Relaxed point defects in TiSnPt (F-43m)

Each is one defect in a periodic cell, named by the atoms that it adds and removes. Nearby atoms may have rearranged, and its site needn't be the most stable one. Unless it was free, the lattice is the bulk crystal's, which may come from another functional.

One interstitial H atom (HPt16Sn16Ti16, charge -1), relaxed in r2SCAN+rVV10:
49
Lattice="-6.169 6.169 -6.169 6.169 6.169 -6.169 -6.169 -6.169 -6.169" pbc="T T T"
Sn -6.163 6.158 -15.421
Pt -4.633 4.609 -13.888
Sn -3.118 6.193 -12.375
Sn -3.071 0.012 -12.325
Ti -9.249 3.062 -12.345
Sn -6.172 3.073 -12.343
Ti -3.082 3.084 -12.339
Ti -0.021 6.172 -12.344
Pt -10.738 1.49 -10.848
Pt -4.631 1.544 -10.794
Pt -7.714 4.606 -10.792
Pt -1.588 4.683 -10.842
Pt 1.526 7.706 -10.797
Pt -1.538 10.788 -10.793
H -1.131 1.945 -10.393
Ti -0.14 2.95 -9.387
Ti -9.249 -0.008 -9.275
Sn -6.172 -0.006 -9.265
Ti -3.082 -0.001 -9.254
Ti -6.18 3.079 -9.259
Sn -3.096 3.086 -9.251
Sn 3.04 3.075 -9.262
Sn 0.003 6.123 -9.255
Ti -3.087 6.172 -9.276
Ti 3.077 6.158 -9.251
Ti -0.007 9.239 -9.262
Pt -4.633 -1.551 -7.728
Pt -7.714 1.546 -7.731
Pt -1.588 1.495 -7.654
Pt -4.64 4.619 -7.718
Pt 1.58 4.652 -7.685
Pt -1.537 7.707 -7.731
Sn -6.164 -3.084 -6.179
Ti -0.021 -0.007 -6.166
Sn -6.177 3.079 -6.177
Ti -3.087 3.062 -6.166
Sn 0.003 3.083 -6.214
Ti 3.077 3.087 -6.18
Sn -3.053 6.133 -6.204
Ti -6.168 6.167 -6.171
Ti 0.006 6.16 -6.177
Sn -3.118 -0.038 -6.144
Pt 1.526 1.541 -4.632
Pt -1.537 4.606 -4.63
Sn -0.009 -0.008 -3.09
Sn -3.091 3.072 -3.09
Ti -0.007 3.075 -3.099
Sn 3.078 3.078 -3.096
Pt -1.538 1.544 -1.55

One interstitial H atom (HPt36Sn36Ti36, charge +1), relaxed in r2SCAN+rVV10:
109
Lattice="0 -6.169 12.3381 12.3381 0 6.169 -6.169 12.3381 0" pbc="T T T"
Pt 1.545 1.59 1.544
Pt -1.548 4.622 1.547
Sn 0.002 0.012 3.082
Ti 3.096 -0.011 3.094
Ti -0.039 3.102 3.128
Ti -3.089 6.168 3.086
Sn 0 6.167 3.087
Ti 3.086 6.17 3.085
Sn -3.085 9.25 3.083
Ti -0.002 9.25 3.083
Sn 3.164 3.101 3.166
Pt 1.545 -1.536 4.619
Pt -1.541 1.549 4.63
Pt 4.646 1.51 4.646
Pt 1.539 4.621 4.636
Pt -1.544 7.709 4.626
Pt 4.626 7.706 4.625
Pt 1.543 10.786 4.625
Ti 0.001 0.001 6.172
Sn 3.081 -0.007 6.179
Ti 6.176 -0.015 6.174
Sn 9.247 -0.009 6.169
Sn -0.002 3.083 6.186
Ti 3.083 3.075 6.199
Sn 6.166 3.08 6.174
Ti 9.233 3.074 6.172
Sn -3.086 6.167 6.166
Ti -0.003 6.169 6.172
Sn 3.084 6.165 6.17
Ti 6.169 6.165 6.17
Sn 9.252 6.165 6.17
Sn -0.001 9.248 6.167
Ti 3.086 9.248 6.167
Sn 6.168 9.249 6.166
Sn -6.166 9.255 6.158
Ti -3.082 9.251 6.163
Pt 4.629 -1.547 7.712
Pt 1.542 1.539 7.72
Pt 7.71 1.538 7.713
Pt -1.546 4.63 7.716
Pt 4.624 4.621 7.716
Pt -4.628 7.711 7.704
Pt 1.543 7.71 7.711
Pt 7.711 7.71 7.71
Pt 4.634 10.801 7.709
Ti 0.002 -3.094 9.23
Sn 3.084 -3.087 9.242
Ti -3.086 6.171 9.249
Ti 0.007 9.255 9.248
Sn 3.088 9.255 9.248
Ti 6.172 9.255 9.247
Sn -0.002 -0.004 9.258
Ti 3.087 -0.004 9.256
Sn 6.167 -0.003 9.255
Ti 9.253 0 9.252
Sn -3.088 3.085 9.258
Ti -0.006 3.084 9.261
Sn 3.082 3.082 9.264
Ti 6.165 3.08 9.258
Sn 9.241 3.082 9.256
Sn -0.001 6.17 9.254
Ti 3.084 6.168 9.252
Sn 6.168 6.167 9.251
Pt 1.547 -1.548 10.792
Pt 7.718 -1.541 10.793
Pt -1.544 1.541 10.801
Pt 4.626 1.538 10.799
Pt -4.628 4.633 10.801
Pt 1.538 4.627 10.799
Pt 7.707 4.626 10.797
Pt -1.541 7.719 10.796
Pt 4.628 7.712 10.789
Sn -0.075 -3.07 12.265
Ti 3.128 -3.066 12.3
Sn 6.184 -3.085 12.336
Ti 9.26 -3.087 12.33
Ti -0.002 0.001 12.339
Sn 3.084 -0.002 12.342
Ti 6.173 -0.001 12.335
Sn 9.255 0.001 12.339
Ti -3.088 3.086 12.339
Sn -0.003 3.085 12.342
Ti 3.082 3.082 12.337
Sn 6.168 3.081 12.338
Ti 9.248 3.087 12.343
Sn -3.087 6.182 12.34
Ti 0.004 6.169 12.336
Sn 3.088 6.167 12.333
Ti 6.167 6.166 12.331
Pt 7.717 -4.63 13.877
H 1.551 -2.912 13.888
Pt 4.636 -1.548 13.879
Pt 10.8 -1.545 13.876
Pt 1.54 1.538 13.881
Pt 7.712 1.541 13.882
Pt -1.548 4.631 13.88
Pt 4.626 4.621 13.876
Ti 6.198 -3.095 15.422
Sn 9.26 -3.088 15.419
Sn 6.171 -0.005 15.424
Ti 9.254 -0.002 15.422
Sn 3.085 3.079 15.42
Ti 6.169 3.081 15.42
Sn 0.008 6.161 15.419
Ti 3.082 6.155 15.413
Sn 6.172 6.161 15.412
Pt 10.78 -4.658 16.947
Pt 7.714 -1.551 16.966
Ti 6.161 6.159 18.497

One interstitial H atom (HPt36Sn36Ti36, atomic moments summing to 0.8 μB), loosely relaxed in r2SCAN+rVV10:
109
Lattice="0 -6.169 12.3381 12.3381 0 6.169 -6.169 12.3381 0" pbc="T T T"
Pt 1.541 1.541 1.54
Pt -1.546 4.616 1.548
Sn -0.004 0.001 3.084
Ti 3.083 -0.005 3.073
Ti 0 3.082 3.083
Sn 3.085 3.082 3.08
Ti -3.094 6.165 3.082
Sn -0.006 6.166 3.084
Ti -0.003 9.249 3.074
Sn -3.092 9.251 3.08
Pt 1.538 -1.545 4.62
Pt 4.634 1.538 4.614
Pt -1.533 1.551 4.634
Pt 1.544 4.627 4.62
Pt -1.546 7.714 4.618
Pt 4.623 7.709 4.623
Pt 1.542 10.792 4.619
Sn 3.108 -0.022 6.145
Sn -3.108 6.187 6.149
Ti 0.016 0.002 6.169
Ti 6.175 -0.006 6.161
Sn 9.252 -0.005 6.166
Ti 12.334 -0.001 6.168
Ti -3.085 3.1 6.169
Sn 0.009 3.091 6.18
Ti 3.094 3.072 6.159
Sn 6.169 3.077 6.165
Ti 9.249 3.076 6.167
Sn 9.228 6.146 6.191
Ti -0.007 6.175 6.163
Sn 3.08 6.165 6.167
Ti 6.159 6.164 6.165
Sn 0 9.25 6.161
Ti -3.088 9.253 6.162
Ti 3.081 9.251 6.164
Sn 6.163 9.251 6.167
Pt 4.635 -1.551 7.709
Pt 1.598 1.515 7.687
Pt 7.711 1.537 7.709
Pt 4.625 4.619 7.706
Pt -1.566 4.678 7.688
Pt -4.635 7.718 7.71
Pt 1.539 7.711 7.708
Pt 7.696 7.709 7.715
Pt 4.623 10.796 7.71
H -1.088 1.987 8.175
Sn 3.083 -3.084 9.249
Ti 3.095 -0.009 9.245
Ti -0.048 3.028 9.201
Ti 6.163 3.076 9.247
Ti -3.091 6.176 9.245
Ti 3.084 6.168 9.243
Ti -0.004 -3.083 9.254
Sn 0.008 0.008 9.262
Sn 6.172 -0.006 9.252
Ti 9.257 0.003 9.257
Sn -3.076 3.092 9.262
Sn 3.075 3.093 9.265
Sn 9.249 3.077 9.257
Sn 0.012 6.159 9.265
Sn 6.158 6.164 9.253
Ti 0.002 9.25 9.251
Sn 3.081 9.254 9.252
Ti 6.16 9.254 9.251
Pt 1.544 -1.549 10.799
Pt 7.716 -1.538 10.8
Pt 4.629 1.538 10.791
Pt -4.635 4.629 10.797
Pt 1.564 4.648 10.816
Pt 7.702 4.622 10.791
Pt -1.543 7.712 10.791
Pt 4.625 7.715 10.796
Pt -1.568 1.515 10.85
Sn -0.004 -3.088 12.338
Ti 3.085 -3.087 12.335
Sn 6.17 -3.084 12.334
Ti 9.256 -3.08 12.34
Sn 12.332 -3.079 12.337
Ti -0.01 -0.009 12.346
Sn 3.083 -0.002 12.335
Ti 6.172 0.004 12.339
Sn 9.258 0.007 12.344
Ti -3.095 3.075 12.344
Sn 0.012 3.094 12.325
Ti 3.085 3.072 12.335
Sn 6.166 3.081 12.338
Sn -3.086 6.167 12.333
Ti -0.007 6.169 12.335
Sn 3.092 6.177 12.345
Ti 6.161 6.168 12.333
Pt 7.714 -4.624 13.878
Pt 4.627 -1.543 13.876
Pt 10.803 -1.533 13.89
Pt 1.537 1.536 13.878
Pt 7.715 1.553 13.889
Pt -1.546 4.62 13.875
Pt 4.626 4.626 13.879
Ti 6.17 -3.086 15.413
Sn 9.254 -3.083 15.421
Ti 3.083 -0.003 15.417
Sn 6.168 0 15.419
Ti 9.252 0.002 15.437
Sn 3.082 3.081 15.417
Ti 6.164 3.084 15.421
Sn 0.002 6.164 15.413
Ti 3.082 6.167 15.418
Sn 6.165 6.17 15.419
Pt 10.793 -4.628 16.963
Pt 7.705 -1.548 16.96
